Relaxed crystal structures

ZrNBr (Pmmn), relaxed in r2SCAN:
{"group": "Pmmn", "origin": 1, "cell": {"a": 4.114, "b": 3.62, "c": 9.041}, "sites": [["Zr", "2b", 0, 0.5, 0.0977], ["N", "2a", 0, 0, 0.9696], ["Br", "2a", 0, 0, 0.3292]]}

ZrNI (I-4m2), relaxed in r2SCAN+rVV10:
{"group": "I-4m2", "cell": {"a": 3.889, "c": 19.185}, "sites": [["Zr", "4f", 0, 0.5, 0.0471], ["N", "2a", 0, 0, 0], ["N", "2b", 0, 0, 0.5], ["I", "4e", 0, 0, 0.1672]]}

Zr3N2Te2I2 (C2/m), relaxed in r2SCAN+rVV10:
{"group": "C2/m", "cell": {"a": 13.453, "b": 3.754, "c": 9.582, "beta": 108.03}, "sites": [["Zr", "2a", 0, 0, 0], ["Zr", "4i", 0.3216, 0, 0.1265], ["N", "4i", 0.8339, 0, 0.0158], ["Te", "4i", 0.5522, 0, 0.2365], ["I", "4i", 0.8356, 0, 0.3727]]}

MgZr2N2I4 (C2/m), relaxed in r2SCAN+rVV10:
{"group": "C2/m", "cell": {"a": 13.851, "b": 3.755, "c": 9.611, "beta": 108.32}, "sites": [["Mg", "2a", 0, 0, 0], ["Zr", "4i", 0.3182, 0, 0.1212], ["N", "4i", 0.83, 0, 0.0136], ["I", "4i", 0.5482, 0, 0.2309], ["I", "4i", 0.8328, 0, 0.3685]]}

ZrNI (Cc), relaxed in r2SCAN+rVV10:
{"group": "Cc", "cell": {"a": 20.039, "b": 3.858, "c": 7.742, "beta": 101.3}, "sites": [["Zr", "4a", 0.0471, 0.499, 0.0236], ["Zr", "4a", 0.9539, 0, 0.2264], ["N", "4a", -0.0008, -0.0056, -0.0007], ["N", "4a", 0.0025, 0.5, 0.251], ["I", "4a", 0.1643, -0.009, 0.083], ["I", "4a", 0.842, 0.2408, 0.9196]]}

ZrNI (C2/c), relaxed in r2SCAN+rVV10:
{"group": "C2/c", "cell": {"a": 19.777, "b": 4.065, "c": 7.378, "beta": 91.55}, "sites": [["Zr", "8f", 0.295, -0.0011, 0.1284], ["N", "8f", 0.2404, -0.0016, 0.8742], ["I", "8f", 0.4098, 0.164, 0.8868]]}

Zr2N2IBr (Ama2), relaxed in r2SCAN+rVV10:
{"group": "Ama2", "cell": {"a": 7.3, "b": 4.085, "c": 19.234}, "sites": [["Zr", "4a", 0, 0, 0], ["Zr", "4b", 0.25, 0.0012, 0.4078], ["N", "4a", 0, 0, 0.466], ["N", "4b", 0.25, 0.4989, 0.4413], ["I", "4b", 0.25, 0.1495, 0.1184], ["Br", "4a", 0, 0, 0.2991]]}

ZrNI (Ama2), relaxed in r2SCAN+rVV10:
{"group": "Ama2", "cell": {"a": 7.454, "b": 4.086, "c": 19.948}, "sites": [["Zr", "4a", 0, 0, 0], ["Zr", "4b", 0.25, 0.0009, 0.413], ["N", "4a", 0, 0, 0.4672], ["N", "4b", 0.25, 0.4988, 0.4455], ["I", "4b", 0.25, 0.1321, 0.1141], ["I", "4a", 0, 0, 0.2973]]}

ZrNI (P21/c), relaxed in r2SCAN+rVV10:
{"group": "P2_1/c", "cell": {"a": 9.668, "b": 4.083, "c": 7.41, "beta": 91.56}, "sites": [["Zr", "4e", 0.0907, 0.7491, 0.8781], ["N", "4e", 0.9785, 0.7488, 0.1243], ["I", "4e", 0.3272, 0.8752, 0.1365]]}

ZrNI (C2/c), relaxed in r2SCAN+D4:
{"group": "C2/c", "cell": {"a": 20.073, "b": 4.077, "c": 7.397, "beta": 91.26}, "sites": [["Zr", "8f", 0.294, -0.001, 0.1278], ["N", "8f", 0.2403, -0.0015, 0.8744], ["I", "8f", 0.4075, 0.148, 0.8846]]}
